Relaxed structures from a DFT study of these cases:
- a Ga dangling bond (backed by two Sb and one O) with added H near the interface of Al2O3 on Ga-terminated GaSb(001)
- a Ga dangling bond (backed by two Sb and one O) near the interface of Al2O3 on Ga-terminated GaSb(001)

They can include metastable forms and reference structures, such as a clean host or a free molecule. Learned potentials proposed many of the starting structures, and made any amorphous part.

A periodic cell (Al62Ga48H3O104Sb40, charge +1), relaxed in r2SCAN:
257
Lattice="12.2634 0 0 0 12.2634 0 -0.6517 0.1208 28.6474" pbc="T T T"
O 9.086 8.477 0.031
Ga 2.762 6.545 0.32
Ga 5.933 2.769 0.35
Ga 0.247 8.498 0.354
Ga 7.237 9.109 0.378
Ga 8.475 6.593 0.472
H 7.155 7.52 1.052
Sb 10.734 1.86 1.381
Sb 4.203 1.365 1.727
Sb 4.559 7.955 1.67
Sb 7.423 4.473 1.814
Sb 1.353 10.564 1.752
Sb 7.951 11.104 1.776
Sb 1.623 4.695 1.875
Sb 10.666 7.344 1.898
Ga 11.943 12.23 3.029
Ga 9.177 3.057 3.214
Ga 5.794 6.143 3.205
Ga 9.134 9.165 3.24
Ga 5.947 12.124 3.157
Ga 2.974 9.173 3.343
Ga 3.01 3.021 3.399
Ga 12.176 5.963 3.482
Sb 7.474 1.522 4.643
Sb 1.3 1.448 4.717
Sb 7.505 7.603 4.733
Sb 10.649 10.682 4.78
Sb 10.577 4.495 4.945
Sb 4.498 4.592 4.898
Sb 1.458 7.624 4.863
Sb 4.478 10.702 4.867
Ga 8.762 11.976 6.041
Ga 6.065 3.024 6.322
Ga 9.021 6.133 6.347
Ga -0.078 9.18 6.34
Ga 2.9 12.244 6.313
Ga -0.06 3.018 6.382
Ga 2.953 6.104 6.412
Ga 5.997 9.097 6.359
H 9.715 0.75 7.159
Sb 4.466 1.531 7.812
Sb 10.634 7.654 7.825
Sb 7.541 4.547 7.891
Sb 1.434 4.582 7.941
Sb 1.419 10.69 7.895
Sb 7.501 10.658 7.922
Sb 4.468 7.593 7.965
Sb 10.793 1.691 8.205
Ga 3 3.031 9.421
Ga -0.132 6.149 9.419
Ga 9.165 9.178 9.38
Ga 5.977 12.291 9.38
Ga 5.984 6.003 9.462
Ga 2.889 9.125 9.46
Ga -0.043 12.152 9.542
Ga 9.003 3.138 9.582
Sb 7.64 7.569 10.796
Sb 4.432 10.74 10.848
Sb 1.466 1.536 10.966
Sb 7.46 1.538 11.042
Sb 10.632 4.66 11.004
Sb 10.629 10.675 11.04
Sb 4.481 4.472 11.075
Sb 1.352 7.614 11.078
Ga 6.078 9.158 12.112
Ga -0.052 3.125 12.462
Ga 9.057 6.148 12.525
Ga 2.978 12.248 12.48
Ga 9.097 12.298 12.477
Ga 2.901 6.003 12.561
Ga -0.157 9.17 12.694
Ga 5.942 2.964 12.788
Sb 4.7 7.593 13.656
Sb 7.439 10.674 13.724
Sb 10.656 1.618 13.953
Sb 7.623 4.63 14.145
Sb 1.456 10.803 14.094
Sb 1.398 4.488 14.214
Sb 10.412 7.69 14.229
Sb 4.296 1.365 14.283
Ga 3.418 9.309 15.096
Ga 5.706 11.669 15.428
Ga 0.06 0.345 15.527
Ga 8.461 9.067 15.508
Ga 9.476 3.35 15.591
Ga 11.836 5.917 15.562
Ga 6.273 6.452 15.571
Ga 2.422 2.526 15.882
O 2.379 7.897 16.018
O 4.821 10.107 16.113
O 6.935 8.179 16.248
O 5.978 2.921 16.32
O 10.757 4.588 16.35
O 4.438 5.626 16.306
O -0.351 9.445 16.37
O 6.984 0.079 16.633
O 1.155 1.368 16.593
Al 0.872 8.348 16.845
O 9.037 10.273 16.913
O 8.765 2.332 16.974
H 3.16 3.228 17.027
Al 3.395 6.814 17.024
Al 7.064 1.804 17.096
Al 5.41 4.335 17.11
O 11.32 12.172 17.081
O 0.318 6.707 17.193
Al 10.793 10.495 17.166
O 6.713 5.54 17.311
Al 5.783 8.984 17.41
O 4.245 8.173 17.839
O 11.266 2.465 17.866
Al 11.474 4.165 17.921
Al 7.857 11.229 17.941
O 6.211 10.524 18.256
Al 0.11 1.01 18.369
O 1.577 8.947 18.379
Al 9.738 1.717 18.477
O 0.924 4.288 18.483
O 9.081 6.94 18.499
O 4.591 3.865 18.644
O 2.723 6.206 18.574
Al 7.467 6.435 18.608
O 8.539 0.356 18.745
O 6.436 1.866 18.752
O 1.125 11.74 18.817
O 4.072 0.489 18.889
Al 0.778 6.071 18.874
O 6.544 7.951 18.887
O 11.126 10.135 18.873
O 11.205 5.445 19.097
Al 3.187 8.738 19.123
Al 4.77 2.127 19.179
Al 0.591 10.16 19.202
O 1.532 1.757 19.399
Al 5.147 11.326 19.472
Al 3.687 5.056 19.569
O 3.572 10.384 19.642
Al 2.475 0.233 19.682
O 8.85 2.708 19.688
O 8.33 10.108 19.656
O 11.007 1.054 19.758
Al 10.169 6.655 19.771
Al 1.162 3.352 19.967
Al 7.619 1.305 20.102
O 7.422 5.427 20.115
Al 9.968 9.909 20.141
Al 7.018 9.02 20.174
O 0.75 6.999 20.341
O 2.599 4.187 20.641
O 10.162 8.255 20.607
O 6.122 0.179 20.654
O 4.754 5.95 20.672
O 5.744 10.057 20.778
O 4.193 2.202 20.853
Al 8.062 3.893 20.949
O 3.268 8.269 20.893
O 0.814 9.742 20.856
O -0.065 3.559 21.2
Al 10.303 1.821 21.251
O 6.896 2.608 21.252
O 2.673 11.803 21.393
O 8.846 0.711 21.451
Al 6.464 6.142 21.536
O 10.368 6.08 21.57
Al 3.387 10.112 21.576
O 7.154 7.9 21.658
Al 1.319 7.994 21.661
O 10.507 10.621 21.727
O 9.564 3.463 21.858
Al 3.838 6.871 21.886
Al 5.526 1.861 21.958
Al 10.937 4.503 21.985
Al 3.055 3.128 22.055
Al 6.182 11.293 22.069
O 1.776 1.867 22.216
Al 10.52 7.701 22.222
Al -0.078 10.202 22.299
O 7.317 4.895 22.472
Al 9.205 11.629 22.466
O 7.778 10.532 22.57
O 11.37 1.588 22.709
O 2.296 6.65 22.693
O -0.215 8.405 22.712
Al 1.992 0.28 22.829
O 2.195 9.351 22.827
O 4.66 10.632 22.866
O 5.186 6.57 22.993
O 6.151 0.634 23.112
Al 0.45 2.86 23.06
Al 7.69 8.814 23.132
O 4.508 2.857 23.164
O 1.973 3.964 23.279
O 0.517 11.582 23.291
O 9.286 8.012 23.469
O 11.613 4.294 23.576
Al 7.817 4.416 24.047
O 9.874 12.139 23.975
O 3.294 0.482 24.077
Al 2.082 5.508 24.093
Al 11.6 0.486 24.163
Al 4.238 11.27 24.433
Al 1.942 9.125 24.536
Al 6.948 1.285 24.576
Al 4.001 2.052 24.633
O 8.073 2.719 24.598
O 9.182 5.329 24.635
Al 5.089 5.896 24.608
O 6.911 9.025 24.685
O 0.52 1.812 24.752
Al 9.495 7.01 24.966
O 6.453 4.904 25.135
O 3.579 5.142 25.058
Al 11.357 4.974 25.186
O 2.986 10.341 25.202
O 7.631 12.106 25.205
O 0.822 5.605 25.311
O 2.324 7.587 25.312
O 0.396 9.13 25.415
O 5.46 1.632 25.534
O 11.087 6.786 25.582
Al 9.415 12.009 25.736
O 5.147 7.229 25.756
Al 7.01 10.481 25.823
O 5.357 11.307 25.806
O 11.296 11.825 25.821
O 3.006 2.651 25.906
Al 0.526 7.301 26.034
Al 9.195 2.959 26.106
O 10.759 3.696 26.224
O 8.621 7.832 26.18
Al 1.294 2.33 26.26
Al 6.773 7.808 26.289
Al -0.139 10.447 26.502
O 8.756 10.527 26.487
Al 3.593 7.496 26.576
O 9.207 1.276 26.702
Al 3.183 4.37 26.734
Al 5.168 0.487 26.917
Al 6.564 4.645 26.944
Al 3.02 10.493 26.978
O 7.896 3.488 27.249
O 1.416 3.856 27.248
O 6.424 9.309 27.16
Al 9.29 9.085 27.272
O 1.337 10.955 27.315
O 4.934 3.992 27.436
O 6.969 6.314 27.429
O 3.115 6.042 27.5
O 3.487 8.939 27.493
O 11.005 9.459 27.516
O 3.622 12.103 27.537
O 0.833 1.475 27.786
O 0.689 7.466 27.879
O 6.229 1.298 28.111
Ga 8.1 1.687 28.236
Ga 0.27 3.143 28.635
Ga 1.846 12.381 28.623

A periodic cell (Al62Ga48H3O104Sb40, charge +1), relaxed in r2SCAN:
257
Lattice="12.2634 0 0 0 12.2634 0 -0.6517 0.1208 28.6474" pbc="T T T"
O 9.079 8.479 0.027
Ga 5.93 2.774 0.35
Ga 2.76 6.547 0.315
Ga 0.245 8.499 0.351
Ga 7.228 9.114 0.38
Ga 8.476 6.599 0.478
H 7.16 7.525 1.061
Sb 10.735 1.857 1.386
Sb 4.22 1.362 1.739
Sb 4.562 7.959 1.653
Sb 1.35 10.566 1.746
Sb 7.426 4.476 1.806
Sb 7.957 11.119 1.759
Sb 1.619 4.7 1.863
Sb 10.664 7.367 1.908
Ga 11.938 12.218 3.037
Ga 9.169 3.065 3.219
Ga 5.798 6.151 3.191
Ga 9.147 9.211 3.247
Ga 5.994 12.152 3.187
Ga 2.985 9.182 3.329
Ga 3.001 3.023 3.385
Ga 12.181 5.974 3.473
Sb 1.277 1.466 4.701
Sb 7.546 1.502 4.694
Sb 7.506 7.628 4.706
Sb 1.468 7.631 4.848
Sb 10.618 10.731 4.814
Sb 10.592 4.498 4.933
Sb 4.489 4.599 4.874
Sb 4.489 10.713 4.851
Ga 6.079 3.035 6.267
Ga 9.035 6.159 6.298
Ga 6.018 9.123 6.345
Ga -0.076 9.204 6.295
Ga 2.874 12.243 6.265
Ga 9.035 12.253 6.286
Ga -0.137 2.952 6.415
Ga 2.941 6.094 6.398
Sb 4.442 1.55 7.745
Sb 7.531 4.585 7.833
Sb 10.639 7.676 7.797
Sb 10.548 1.448 7.932
Sb 1.401 4.559 7.905
Sb 4.466 7.604 7.934
Sb 1.406 10.703 7.876
Sb 7.555 10.708 7.855
Ga 9.137 9.184 9.345
Ga 5.912 12.234 9.264
Ga 2.983 3.03 9.38
Ga 9.081 3.12 9.382
Ga 5.977 6.012 9.426
Ga -0.143 6.141 9.379
Ga 2.875 9.125 9.425
Ga -0.111 12.224 9.429
Sb 7.244 1.753 10.804
Sb 7.647 7.553 10.767
Sb 4.42 10.73 10.825
Sb 1.448 1.516 10.904
Sb 10.617 4.621 10.937
Sb 4.477 4.467 11.042
Sb 1.363 7.584 11.047
Sb 10.715 10.61 10.98
H 8.43 0.639 11.506
Ga 6.074 9.135 12.065
Ga -0.029 3.128 12.39
Ga 2.952 12.242 12.436
Ga 2.907 5.992 12.542
Ga 9.069 6.119 12.478
Ga -0.117 9.12 12.678
Ga 9.373 12.024 12.733
Ga 5.895 2.997 12.836
Sb 4.707 7.584 13.642
Sb 7.399 10.646 13.725
Sb 10.715 1.655 13.967
Sb 7.634 4.638 14.135
Sb 1.463 10.787 14.078
Sb 1.387 4.48 14.189
Sb 10.409 7.668 14.204
Sb 4.262 1.343 14.267
Ga 3.422 9.297 15.085
Ga 5.687 11.676 15.444
Ga 0.092 0.328 15.533
Ga 8.46 9.046 15.507
Ga 9.466 3.357 15.599
Ga 11.834 5.91 15.556
Ga 6.269 6.445 15.57
Ga 2.414 2.537 15.874
O 2.382 7.892 16.011
O 4.822 10.099 16.105
O 6.932 8.169 16.248
O 5.979 2.918 16.309
O 10.757 4.582 16.348
O 4.446 5.628 16.301
O -0.354 9.434 16.357
O 6.982 0.075 16.626
O 1.17 1.364 16.6
Al 0.873 8.342 16.837
O 9.036 10.267 16.899
O 8.762 2.325 16.966
H 3.162 3.253 17.002
Al 3.396 6.81 17.021
Al 7.061 1.8 17.092
Al 5.411 4.328 17.108
O 11.33 12.161 17.069
O 0.323 6.699 17.181
Al 10.794 10.486 17.157
O 6.717 5.531 17.307
Al 5.783 8.976 17.412
O 4.243 8.17 17.837
O 11.264 2.457 17.855
Al 11.474 4.158 17.92
Al 7.86 11.219 17.942
O 6.208 10.521 18.247
Al 0.11 1.006 18.37
O 1.576 8.944 18.369
Al 9.735 1.715 18.475
O 0.923 4.278 18.481
O 9.081 6.934 18.492
O 4.588 3.857 18.639
O 2.723 6.195 18.565
Al 7.467 6.43 18.606
O 8.539 0.352 18.736
O 6.435 1.863 18.744
O 1.123 11.735 18.812
O 4.072 0.487 18.887
Al 0.779 6.064 18.868
O 6.545 7.948 18.883
O 11.124 10.128 18.863
O 11.206 5.445 19.088
Al 3.185 8.74 19.12
Al 4.771 2.122 19.183
Al 0.588 10.155 19.197
O 1.531 1.751 19.399
Al 5.148 11.323 19.468
Al 3.687 5.051 19.566
O 8.329 10.102 19.641
O 3.568 10.386 19.636
Al 2.475 0.224 19.679
O 8.842 2.709 19.675
O 11.007 1.053 19.753
Al 10.169 6.652 19.766
Al 1.163 3.346 19.968
Al 7.618 1.302 20.097
O 7.421 5.425 20.113
Al 9.967 9.906 20.135
Al 7.017 9.016 20.174
O 0.754 6.998 20.33
O 6.131 0.171 20.64
O 2.599 4.183 20.638
O 10.158 8.252 20.601
O 4.754 5.946 20.666
O 0.812 9.738 20.85
O 5.74 10.053 20.772
O 4.194 2.2 20.856
Al 8.062 3.89 20.945
O 3.271 8.268 20.886
O 6.894 2.606 21.243
O -0.069 3.555 21.193
Al 10.309 1.817 21.253
O 8.849 0.71 21.443
O 2.67 11.801 21.39
Al 6.463 6.138 21.537
O 10.37 6.077 21.562
Al 3.387 10.11 21.576
O 7.153 7.897 21.654
Al 1.318 7.99 21.657
O 10.507 10.62 21.718
O 9.566 3.457 21.847
Al 3.838 6.868 21.881
Al 5.526 1.874 21.965
Al 10.936 4.499 21.983
Al 3.052 3.13 22.057
Al 6.182 11.295 22.062
O 1.776 1.868 22.214
Al 10.516 7.697 22.218
Al -0.078 10.2 22.295
O 7.318 4.889 22.469
Al 9.205 11.628 22.461
O 7.778 10.529 22.556
O 11.373 1.585 22.708
O 2.295 6.647 22.683
O -0.218 8.402 22.703
Al 1.992 0.281 22.827
O 2.194 9.347 22.821
O 4.661 10.635 22.86
O 5.186 6.564 22.988
O 6.153 0.637 23.103
Al 0.45 2.858 23.066
Al 7.688 8.815 23.13
O 4.507 2.865 23.166
O 1.969 3.967 23.276
O 0.517 11.579 23.285
O 9.285 8.014 23.463
O 11.611 4.29 23.572
Al 7.818 4.416 24.048
O 9.877 12.134 23.969
O 3.297 0.485 24.07
Al 2.08 5.513 24.093
Al 11.601 0.482 24.163
Al 4.239 11.272 24.43
Al 1.941 9.125 24.532
Al 6.949 1.283 24.573
Al 4.001 2.054 24.634
O 8.073 2.718 24.594
O 9.186 5.333 24.622
Al 5.089 5.894 24.607
O 6.908 9.028 24.679
O 0.522 1.809 24.751
Al 9.492 7.013 24.963
O 6.455 4.906 25.134
O 3.577 5.14 25.053
Al 11.348 4.975 25.181
O 2.983 10.344 25.194
O 7.632 12.099 25.189
O 0.815 5.606 25.304
O 2.323 7.583 25.299
O 0.395 9.131 25.409
O 5.461 1.63 25.53
O 11.083 6.788 25.578
O 5.145 7.23 25.75
Al 9.412 12.006 25.731
Al 7.007 10.48 25.821
O 5.357 11.31 25.803
O 11.294 11.824 25.816
O 3.005 2.65 25.905
Al 0.522 7.301 26.03
Al 9.19 2.953 26.11
O 10.752 3.694 26.216
O 8.617 7.834 26.176
Al 1.294 2.328 26.263
Al 6.769 7.806 26.294
Al -0.141 10.446 26.499
O 8.752 10.527 26.484
Al 3.59 7.495 26.569
O 9.2 1.269 26.699
Al 3.18 4.37 26.733
Al 5.166 0.488 26.917
Al 6.563 4.647 26.948
Al 3.015 10.497 26.972
O 7.893 3.487 27.247
O 1.411 3.856 27.243
O 6.42 9.31 27.157
Al 9.287 9.086 27.27
O 1.334 10.958 27.309
O 4.93 3.994 27.43
O 6.967 6.317 27.43
O 3.111 6.043 27.492
O 3.48 8.941 27.479
O 11.002 9.458 27.509
O 3.619 12.105 27.532
O 0.836 1.474 27.787
O 0.687 7.469 27.872
O 6.227 1.3 28.107
Ga 8.1 1.677 28.244
Ga 0.258 3.141 28.635
Ga 1.85 12.382 28.629

A periodic cell (Al62Ga48H3O104Sb40, charge +1), relaxed in r2SCAN:
257
Lattice="12.2634 0 0 0 12.2634 0 -0.6517 0.1208 28.6474" pbc="T T T"
O 9.083 8.483 0.033
Ga 2.757 6.55 0.321
Ga 5.925 2.775 0.35
Ga 0.241 8.502 0.355
Ga 7.238 9.12 0.381
Ga 8.469 6.6 0.479
H 7.149 7.532 1.053
Sb 10.725 1.861 1.39
Sb 4.203 1.367 1.731
Sb 4.552 7.965 1.668
Sb 7.414 4.482 1.812
Sb 1.345 10.569 1.751
Sb 7.95 11.117 1.779
Sb 1.61 4.7 1.867
Sb 10.654 7.371 1.91
Ga 11.929 12.219 3.037
Ga 9.156 3.063 3.219
Ga 5.787 6.154 3.203
Ga 5.958 12.143 3.173
Ga 2.971 9.183 3.343
Ga 9.132 9.199 3.264
Ga 3.001 3.029 3.388
Ga 12.174 5.982 3.473
Sb 1.297 1.449 4.704
Sb 7.494 1.513 4.669
Sb 7.499 7.618 4.729
Sb 10.614 10.729 4.817
Sb 10.574 4.507 4.932
Sb 4.481 4.601 4.888
Sb 1.453 7.634 4.862
Sb 4.481 10.71 4.864
Ga 8.939 12.203 6.225
Ga 6.063 3.039 6.295
Ga 9.013 6.141 6.337
Ga -0.105 9.189 6.316
Ga 2.91 12.265 6.302
Ga -0.064 3.004 6.374
Ga 2.937 6.102 6.41
Ga 6.015 9.124 6.361
Sb 10.317 1.687 7.717
Sb 4.482 1.535 7.805
Sb 10.629 7.658 7.82
Sb 1.413 4.572 7.937
Sb 7.498 4.585 7.881
Sb 4.466 7.602 7.949
Sb 1.449 10.659 7.867
Sb 7.535 10.705 7.89
H 11.138 0.524 8.772
Ga 3.009 3.036 9.394
Ga -0.147 6.142 9.412
Ga 9.14 9.179 9.356
Ga 5.98 12.272 9.37
Ga 8.957 3.128 9.525
Ga 5.957 6.024 9.464
Ga 2.898 9.104 9.463
Ga 0.143 11.957 9.726
Sb 7.634 7.568 10.793
Sb 4.428 10.735 10.846
Sb 7.45 1.531 11.028
Sb 1.476 1.566 10.972
Sb 10.611 4.622 10.958
Sb 4.476 4.467 11.072
Sb 1.343 7.599 11.076
Sb 10.603 10.618 11.082
Ga 6.074 9.154 12.116
Ga -0.083 3.125 12.462
Ga 9.052 6.115 12.499
Ga 2.977 12.243 12.479
Ga 9.091 12.305 12.477
Ga 2.895 5.993 12.559
Ga -0.156 9.129 12.727
Ga 5.941 2.957 12.783
Sb 4.694 7.585 13.655
Sb 7.436 10.673 13.724
Sb 10.65 1.61 13.96
Sb 7.616 4.624 14.143
Sb 1.452 10.795 14.094
Sb 1.385 4.481 14.207
Sb 10.393 7.656 14.228
Sb 4.291 1.363 14.285
Ga 3.413 9.301 15.097
Ga 5.7 11.664 15.429
Ga 0.057 0.336 15.53
Ga 8.453 9.06 15.507
Ga 9.467 3.346 15.594
Ga 11.828 5.905 15.568
Ga 6.266 6.446 15.571
Ga 2.412 2.523 15.88
O 2.372 7.892 16.019
O 4.815 10.102 16.113
O 6.927 8.174 16.248
O 5.971 2.916 16.32
O 4.434 5.623 16.307
O 10.749 4.578 16.356
O -0.361 9.436 16.367
O 6.977 0.073 16.634
O 1.15 1.362 16.593
Al 0.864 8.342 16.845
O 9.029 10.265 16.912
O 8.758 2.326 16.975
H 3.148 3.233 17.021
Al 3.388 6.809 17.025
Al 7.057 1.799 17.098
Al 5.405 4.33 17.111
O 11.315 12.164 17.081
O 0.313 6.7 17.194
Al 10.786 10.487 17.166
O 6.709 5.535 17.31
Al 5.776 8.979 17.411
O 4.237 8.169 17.84
O 11.26 2.457 17.866
Al 11.466 4.157 17.927
Al 7.851 11.223 17.943
O 6.204 10.518 18.257
Al 0.103 1.003 18.372
O 1.57 8.942 18.378
Al 9.731 1.711 18.479
O 0.916 4.28 18.487
O 9.075 6.936 18.5
O 4.583 3.86 18.644
O 2.716 6.198 18.573
Al 7.461 6.431 18.609
O 8.533 0.35 18.745
O 6.431 1.864 18.752
O 1.119 11.734 18.816
O 4.067 0.487 18.89
Al 0.772 6.064 18.877
O 6.538 7.947 18.887
O 11.118 10.129 18.872
O 11.198 5.442 19.1
Al 3.179 8.738 19.123
Al 4.765 2.124 19.183
Al 0.582 10.154 19.203
O 1.526 1.75 19.401
Al 5.141 11.324 19.472
Al 3.681 5.052 19.57
O 3.563 10.385 19.639
Al 2.47 0.224 19.681
O 8.844 2.705 19.688
O 8.321 10.103 19.656
O 11.001 1.048 19.76
Al 10.163 6.652 19.773
Al 1.158 3.345 19.97
Al 7.613 1.301 20.103
O 7.415 5.424 20.116
Al 9.96 9.906 20.142
Al 7.008 9.018 20.175
O 0.746 6.996 20.34
O 6.122 0.173 20.65
O 2.593 4.183 20.642
O 10.155 8.252 20.608
O 4.748 5.946 20.672
O 5.731 10.053 20.78
O 4.189 2.2 20.857
Al 8.058 3.89 20.95
O 3.265 8.268 20.891
O 0.806 9.739 20.857
O -0.072 3.556 21.201
Al 10.298 1.818 21.253
O 6.891 2.607 21.251
O 2.67 11.8 21.393
O 8.841 0.71 21.452
Al 6.458 6.14 21.538
O 10.363 6.078 21.572
Al 3.388 10.109 21.578
O 7.146 7.898 21.658
Al 1.314 7.992 21.662
O 10.5 10.619 21.727
O 9.56 3.46 21.857
Al 3.832 6.869 21.885
Al 5.521 1.868 21.964
Al 10.932 4.5 21.987
Al 3.049 3.127 22.058
Al 6.177 11.294 22.069
O 1.771 1.866 22.217
Al 10.514 7.699 22.224
Al -0.085 10.201 22.3
O 7.313 4.893 22.474
Al 9.199 11.628 22.467
O 7.771 10.53 22.568
O 11.366 1.586 22.711
O 2.29 6.648 22.691
O -0.221 8.404 22.712
Al 1.988 0.279 22.829
O 2.193 9.348 22.827
O 4.657 10.633 22.869
O 5.181 6.568 22.993
O 6.147 0.636 23.111
Al 0.444 2.858 23.064
Al 7.683 8.814 23.134
O 4.503 2.862 23.168
O 1.967 3.964 23.28
O 0.513 11.58 23.29
O 9.28 8.012 23.469
O 11.607 4.291 23.577
Al 7.813 4.418 24.05
O 9.87 12.136 23.975
O 3.29 0.485 24.077
Al 2.076 5.509 24.094
Al 11.595 0.484 24.164
Al 4.234 11.272 24.436
Al 1.937 9.127 24.536
Al 6.943 1.287 24.577
Al 3.995 2.054 24.636
O 8.068 2.721 24.6
O 9.18 5.33 24.635
Al 5.084 5.897 24.61
O 6.905 9.027 24.686
O 0.515 1.811 24.753
Al 9.489 7.012 24.968
O 6.45 4.908 25.137
O 3.573 5.143 25.058
Al 11.349 4.976 25.186
O 2.979 10.344 25.202
O 7.627 12.106 25.202
O 0.814 5.608 25.309
O 2.319 7.588 25.311
O 0.391 9.133 25.414
O 5.455 1.633 25.535
O 11.081 6.789 25.583
Al 9.409 12.011 25.736
O 5.141 7.231 25.757
Al 7.005 10.483 25.824
O 5.353 11.31 25.808
O 11.291 11.827 25.822
O 3 2.652 25.908
Al 0.52 7.303 26.034
Al 9.189 2.96 26.11
O 10.753 3.697 26.226
O 8.615 7.834 26.182
Al 1.288 2.332 26.262
Al 6.766 7.81 26.293
Al -0.144 10.449 26.502
O 8.751 10.529 26.487
Al 3.587 7.498 26.576
O 9.2 1.276 26.704
Al 3.176 4.372 26.735
Al 5.162 0.49 26.92
Al 6.559 4.649 26.948
Al 3.014 10.497 26.978
O 1.407 3.858 27.247
O 6.42 9.313 27.162
O 7.891 3.491 27.251
Al 9.286 9.088 27.272
O 1.331 10.958 27.316
O 4.928 3.996 27.434
O 6.964 6.319 27.433
O 3.108 6.045 27.5
O 3.48 8.942 27.49
O 11 9.462 27.515
O 3.615 12.107 27.537
O 0.825 1.477 27.786
O 0.682 7.47 27.879
O 6.224 1.302 28.112
Ga 8.095 1.687 28.241
Ga 1.84 0.122 28.625
Ga 0.251 3.146 28.631
